Relaxed crystal structures

BeGaAlGeN4 (I-4), relaxed in r2SCAN:
{"group": "I-4", "cell": {"a": 4.325, "c": 8.584}, "sites": [["Be", "2a", 0, 0, 0], ["Ga", "2b", 0, 0, 0.5], ["Al", "2c", 0, 0.5, 0.25], ["Ge", "2d", 0, 0.5, 0.75], ["N", "8g", 0.2364, 0.2331, 0.124]]}

BeGaAlGeN4 (I-4), relaxed in HSEsol:
{"group": "I-4", "cell": {"a": 4.296, "c": 8.526}, "sites": [["Be", "2a", 0, 0, 0], ["Ga", "2b", 0, 0, 0.5], ["Al", "2c", 0, 0.5, 0.25], ["Ge", "2d", 0, 0.5, 0.75], ["N", "8g", 0.2371, 0.2327, 0.1239]]}

Ru3IrGaGe3 (R3), relaxed in r2SCAN:
{"group": "R3", "cell": {"a": 6.831, "c": 8.505}, "sites": [["Ir", "3a", 0, 0, 0.135], ["Ru", "9b", 0.3384, 0.4158, 0.2911], ["Ga", "3a", 0, 0, 0.8395], ["Ge", "9b", 0.9533, 0.2296, 0.3946]]}

Ta2IrPtGaGe (R3m), relaxed in r2SCAN:
{"group": "R3m", "cell": {"a": 4.245, "c": 20.783}, "sites": [["Ta", "3a", 0, 0, 0], ["Ta", "3a", 0, 0, 0.5003], ["Pt", "3a", 0, 0, 0.1261], ["Ir", "3a", 0, 0, 0.624], ["Ge", "3a", 0, 0, 0.2516], ["Ga", "3a", 0, 0, 0.7491]]}

Be2GaGeSiN5 (C222), relaxed in r2SCAN:
{"group": "C222", "cell": {"a": 4.187, "b": 21.089, "c": 4.192}, "sites": [["Ga", "2a", 0, 0, 0], ["Ga", "2c", 0.5, 0, 0.5], ["Be", "4g", 0, 0.3965, 0], ["Be", "4h", 0, 0.2999, 0.5], ["Si", "4h", 0, 0.1034, 0.5], ["Ge", "4g", 0, 0.1999, 0], ["N", "8l", 0.2471, 0.0575, 0.2524], ["N", "8l", 0.2549, 0.1498, 0.7386], ["N", "4k", 0.25, 0.25, 0.2644]]}

Be2GaGeSiN5 (C2221), relaxed in r2SCAN:
{"group": "C222_1", "cell": {"a": 4.194, "b": 21.087, "c": 4.189}, "sites": [["Ga", "4b", 0, 0.2502, 0.25], ["Be", "4b", 0, 0.8534, 0.25], ["Be", "4b", 0, 0.4502, 0.25], ["Ge", "4b", 0, 0.0501, 0.25], ["Si", "4b", 0, 0.6465, 0.25], ["N", "8c", 0.254, 0.8074, 0.995], ["N", "8c", 0.7389, 0.8999, 0.0052], ["N", "4a", 0.2645, 0, 0]]}

Be2GaGeSiN5 (C2), relaxed in r2SCAN:
{"group": "C2", "cell": {"a": 5.928, "b": 42.169, "c": 4.192, "beta": 135}, "sites": [["Ga", "2a", 0, 0, 0], ["Ga", "2a", 0, 0.4999, 0], ["Ga", "2a", 0, 0.1036, 0], ["Ga", "2a", 0, 0.6035, 0], ["Be", "2a", 0, 0.2036, 0], ["Be", "2a", 0, 0.8001, 0], ["Be", "2a", 0, 0.4, 0], ["Ge", "2a", 0, 0.7036, 0], ["Ge", "2a", 0, 0.3001, 0], ["Ge", "2a", 0, 0.8999, 0], ["Be", "2b", 0, 0.0517, 0.5], ["Be", "2b", 0, 0.6553, 0.5], ["Be", "2b", 0, 0.2518, 0.5], ["Be", "2b", 0, 0.85, 0.5], ["Be", "2b", 0, 0.4483, 0.5], ["Si", "2b", 0, 0.5518, 0.5], ["Si", "2b", 0, 0.1553, 0.5], ["Si", "2b", 0, 0.7519, 0.5], ["Ge", "2b", 0, 0.35, 0.5], ["Si", "2b", 0, 0.9482, 0.5], ["N", "4c", 0.2545, 0.0287, 0.5002], ["N", "4c", 0.2541, 0.0748, 0.0085], ["N", "4c", 0.246, 0.1322, 0.5006], ["N", "4c", 0.2378, 0.1785, 0.9913], ["N", "4c", 0.2464, 0.2287, 0.4837], ["N", "4c", 0.261, 0.2751, 0.0058], ["N", "4c", 0.2663, 0.3251, 0.5176], ["N", "4c", 0.2487, 0.375, 0.015], ["N", "4c", 0.2452, 0.425, 0.4844], ["N", "4c", 0.2547, 0.4713, 0.009]]}

Be2GaGeSiN5 (P21), relaxed in r2SCAN:
{"group": "P2_1", "cell": {"a": 5.935, "b": 4.845, "c": 12.977, "beta": 96.57}, "sites": [["Ga", "2a", 0.0183, 0.499, 0.0696], ["Ga", "2a", 0.5161, 0.5, 0.0694], ["Be", "2a", 0.2826, 0.0019, 0.141], ["Si", "2a", 0.7873, 0.0016, 0.1408], ["Si", "2a", 0.3155, 0.4954, 0.2704], ["Be", "2a", 0.8182, 0.4965, 0.2695], ["Be", "2a", 0.0844, -0.0049, 0.3326], ["Ge", "2a", 0.5812, -0.0031, 0.3349], ["Ge", "2a", 0.1174, 0.4992, 0.4649], ["Be", "2a", 0.6152, 0.499, 0.4678], ["N", "2a", 0.0154, 0.8963, 0.0758], ["N", "2a", 0.5241, 0.8975, 0.0763], ["N", "2a", 0.2864, 0.3611, 0.1462], ["N", "2a", 0.7857, 0.3595, 0.144], ["N", "2a", 0.3094, 0.8599, 0.2683], ["N", "2a", 0.8229, 0.8691, 0.2669], ["N", "2a", 0.0851, 0.369, 0.3302], ["N", "2a", 0.5783, 0.3857, 0.3352], ["N", "2a", 0.1231, 0.8851, 0.4652], ["N", "2a", 0.6101, 0.8658, 0.4692]]}

BeGaAl2GeN5 (C2221), relaxed in r2SCAN:
{"group": "C222_1", "cell": {"a": 4.323, "b": 21.706, "c": 4.323}, "sites": [["Ga", "4b", 0, 0.25, 0.25], ["Be", "4b", 0, 0.8511, 0.25], ["Al", "4b", 0, 0.4492, 0.25], ["Al", "4b", 0, 0.0508, 0.25], ["Ge", "4b", 0, 0.6489, 0.25], ["N", "8c", 0.2427, 0.8042, 0.0073], ["N", "8c", 0.7558, 0.8987, 0.0058], ["N", "4a", 0.2498, 0, 0]]}

BeGaAlGeN4 (Pc), relaxed in r2SCAN:
{"group": "Pn", "cell": {"a": 6.115, "b": 5.286, "c": 4.965, "beta": 89.9}, "sites": [["Al", "2a", 0.25, 0.3326, 0], ["Ge", "2a", 0.7512, 0.331, 0.0021], ["Be", "2a", 0.0008, 0.8275, 0.002], ["Ga", "2a", 0.5009, 0.8401, 0.0003], ["N", "2a", 0.2646, 0.3351, 0.3806], ["N", "2a", 0.7368, 0.3295, 0.3783], ["N", "2a", 0.0028, 0.8204, 0.3608], ["N", "2a", 0.4988, 0.8482, 0.3938]]}
